Relaxed structures: Re(0001) on S-ended Ti2SC(0001) (211 MAX structure)

The metal film is strained to fit the substrate, and the learned potential PET-MAD placed it. DFT then relaxed the substrate's upper half and the film's two nearest planes, with the rest of the film rigid.

The interface (14 C, 36 Re, 14 S and 28 Ti atoms), relaxed in r2SCAN+rVV10:
92
Lattice="-1.5977 8.302 0 -7.9886 2.7673 0 0 0 29.2408" pbc="T T F"
Ti -1.598 0.923 5.5
Ti -6.391 3.69 5.5
Ti -3.196 3.69 5.5
Ti -7.989 6.457 5.5
Ti -4.794 6.457 5.5
Ti -1.598 6.458 5.5
Ti -6.391 9.225 5.5
C 0 0 6.503
C -4.793 2.768 6.503
C -1.598 2.768 6.503
C -6.391 5.535 6.503
C -3.195 5.535 6.503
C -7.989 8.302 6.503
C -4.793 8.302 6.503
Ti -3.195 1.845 7.686
Ti -7.988 4.612 7.686
Ti -4.793 4.612 7.686
Ti -1.598 4.612 7.686
Ti -6.391 7.38 7.686
Ti -3.195 7.38 7.686
Ti -7.988 10.147 7.686
S -1.598 0.922 9.363
S -6.391 3.69 9.363
S -3.195 3.69 9.363
S -7.989 6.457 9.363
S -4.793 6.457 9.363
S -1.598 6.457 9.363
S -6.391 9.224 9.363
Ti -7.999 4.599 11.05
Ti -4.799 4.628 11.05
Ti -7.972 10.144 11.05
Ti -3.18 1.826 11.071
Ti -1.597 4.612 11.084
Ti -6.382 7.402 11.071
Ti -3.219 7.376 11.071
C -4.775 2.764 12.15
C -1.592 2.763 12.19
C -3.202 5.532 12.19
C -6.397 5.551 12.15
C -7.988 8.309 12.19
C -4.793 8.302 12.203
C -1.609 8.288 12.15
Ti -6.391 3.689 13.267
Ti -3.234 3.653 13.29
Ti -7.937 6.441 13.289
Ti -1.61 6.508 13.29
Ti -1.58 0.923 13.354
Ti -4.801 6.441 13.354
Ti -6.401 9.238 13.354
S -4.802 4.536 14.833
S -7.919 4.642 14.833
S -8.051 10.191 14.833
S -3.119 1.88 15.005
S -3.203 7.295 15.005
S -6.461 7.428 15.004
S -1.598 4.611 15.402
Re -2.203 2.995 17.073
Re -2.695 5.945 17.075
Re -7.883 7.663 17.074
Re -4.834 4.066 17.19
Re -7.492 4.851 17.189
Re -5.348 6.782 17.186
Re -3.197 8.581 17.186
Re -5.832 9.544 17.188
Re -8.442 10.456 17.189
Re -1.058 1.87 19.24
Re -3.729 2.762 19.233
Re -1.597 4.612 19.207
Re -4.241 5.517 19.241
Re -6.918 6.459 19.234
Re -2.134 7.384 19.233
Re -4.793 8.302 19.242
Re -7.48 9.218 19.241
Re -6.391 3.69 19.267
Re -2.131 3.076 21.492
Re -4.794 3.999 21.492
Re -7.457 4.921 21.492
Re -2.664 5.844 21.492
Re -5.327 6.766 21.492
Re -7.99 7.689 21.492
Re -3.197 8.611 21.492
Re -5.859 9.533 21.492
Re -8.522 10.456 21.492
Re -1.066 1.846 23.717
Re -3.729 2.769 23.717
Re -6.392 3.691 23.717
Re -1.599 4.614 23.717
Re -4.262 5.536 23.717
Re -6.925 6.459 23.717
Re -2.131 7.381 23.717
Re -4.794 8.303 23.717
Re -7.457 9.226 23.717

The substrate's slab alone (14 C, 14 S and 28 Ti atoms), relaxed in r2SCAN+rVV10:
56
Lattice="-1.5977 8.302 0 -7.9886 2.7673 0 0 0 29.2408" pbc="T T F"
Ti -1.598 0.923 5.5
Ti -6.391 3.69 5.5
Ti -3.196 3.69 5.5
Ti -7.989 6.457 5.5
Ti -4.794 6.457 5.5
Ti -1.598 6.458 5.5
Ti -6.391 9.225 5.5
C 0 0 6.503
C -4.793 2.768 6.503
C -1.598 2.768 6.503
C -6.391 5.535 6.503
C -3.195 5.535 6.503
C -7.989 8.302 6.503
C -4.793 8.302 6.503
Ti -3.195 1.845 7.686
Ti -7.988 4.612 7.686
Ti -4.793 4.612 7.686
Ti -1.598 4.612 7.686
Ti -6.391 7.38 7.686
Ti -3.195 7.38 7.686
Ti -7.988 10.147 7.686
S -1.598 0.922 9.363
S -6.391 3.69 9.363
S -3.195 3.69 9.363
S -7.989 6.457 9.363
S -4.793 6.457 9.363
S -1.598 6.457 9.363
S -6.391 9.224 9.363
Ti -3.195 1.845 11.053
Ti -7.989 4.612 11.053
Ti -4.793 4.612 11.053
Ti -1.598 4.612 11.053
Ti -6.391 7.38 11.053
Ti -3.195 7.38 11.053
Ti -7.989 10.147 11.053
C 0 0 12.146
C -4.793 2.767 12.146
C -1.598 2.767 12.146
C -6.391 5.535 12.146
C -3.196 5.535 12.146
C -7.989 8.302 12.146
C -4.793 8.302 12.146
Ti -1.599 0.922 13.4
Ti -6.392 3.69 13.4
Ti -3.196 3.69 13.4
Ti -7.99 6.457 13.4
Ti -4.794 6.457 13.4
Ti -1.599 6.457 13.4
Ti -6.392 9.224 13.4
S -3.196 1.845 14.904
S -7.989 4.612 14.904
S -4.793 4.612 14.904
S -1.598 4.612 14.904
S -6.391 7.38 14.904
S -3.196 7.38 14.904
S -7.989 10.147 14.904

The strained film alone (36 Re atoms), relaxed in r2SCAN+rVV10:
36
Lattice="-1.5977 8.302 0 -7.9886 2.7673 0 0 0 29.2408" pbc="T T F"
Re -2.605 2.785 17.349
Re -5.268 3.708 17.349
Re -7.931 4.63 17.349
Re -3.138 5.552 17.349
Re -5.801 6.475 17.349
Re -8.464 7.397 17.349
Re -3.67 8.32 17.349
Re -6.333 9.242 17.349
Re -8.996 10.165 17.349
Re -1.54 1.558 19.4
Re -4.203 2.48 19.4
Re -6.865 3.402 19.4
Re -2.072 4.325 19.4
Re -4.735 5.247 19.4
Re -7.398 6.17 19.4
Re -2.605 7.092 19.4
Re -5.268 8.015 19.4
Re -7.931 8.937 19.4
Re -2.609 2.794 21.653
Re -5.272 3.717 21.653
Re -7.935 4.639 21.653
Re -3.142 5.562 21.653
Re -5.805 6.484 21.653
Re -8.467 7.407 21.653
Re -3.674 8.329 21.653
Re -6.337 9.252 21.653
Re -9 10.174 21.653
Re -1.544 1.565 23.878
Re -4.207 2.487 23.878
Re -6.87 3.409 23.878
Re -2.077 4.332 23.878
Re -4.739 5.254 23.878
Re -7.402 6.177 23.878
Re -2.609 7.099 23.878
Re -5.272 8.022 23.878
Re -7.935 8.944 23.878
